Relaxed structures from a DFT study of the aqueous cleavage of the Si-Cl bond of SiH3-Cl by F⁻; 3 further explicit waters

They can include metastable forms and fragments. Learned potentials proposed many of the starting structures.

The reactants' complex (1 Cl, 1 F, 9 H, 3 O and 1 Si atoms, charge -1, singlet), relaxed in B3LYP-D4 in a continuum of water:
15
pbc="F F F"
Si -1.41 -1.433 0.365
Cl -1.892 -0.044 1.861
F 0.956 0.779 -0.394
O 1.354 -0.986 -2.238
O 1.859 0.456 2.005
O -0.935 2.524 -0.603
H -0.028 -1.888 0.597
H -1.59 -0.772 -0.94
H -2.365 -2.551 0.525
H 1.216 -0.291 -1.532
H 2.094 -0.657 -2.769
H 1.49 0.571 1.083
H 1.093 0.228 2.551
H -0.213 1.837 -0.516
H -1.628 2.228 0.004

The products' complex (1 Cl, 1 F, 9 H, 3 O and 1 Si atoms, charge -1, singlet), relaxed in B3LYP-D4 in a continuum of water:
15
pbc="F F F"
Si 1.873 1.442 0.27
Cl -2.005 0.504 1.992
F 3.483 1.753 0.738
O -0.402 -1.192 -1.692
O -1.851 -2.181 0.406
O -0.116 1.128 -0.349
H 1.771 0.109 0.903
H 2.11 1.51 -1.187
H 1.273 2.598 0.968
H -0.981 -1.148 -2.468
H -1.346 -2.815 0.938
H -1.913 -1.369 0.97
H -0.942 -1.633 -0.988
H -0.737 0.979 0.415
H -0.217 0.314 -0.917

An intermediate (1 Cl, 1 F, 9 H, 3 O and 1 Si atoms, charge -1, singlet), relaxed in B3LYP-D4 in a continuum of water:
15
pbc="F F F"
Si 1.004 -0.725 1.312
Cl 1.891 1.659 2.137
F 0.41 -2.227 0.762
O -1.524 -1.771 -1.193
O -0.236 2.766 0.015
O -0.681 0.776 -1.912
H 1.735 -0.332 0.097
H 1.792 -1.206 2.46
H -0.293 -0.085 1.587
H -2.397 -1.746 -0.771
H -0.915 -2.067 -0.489
H 0.427 2.435 0.658
H -0.371 2.025 -0.618
H -0.983 -0.124 -1.643
H 0.141 0.623 -2.402
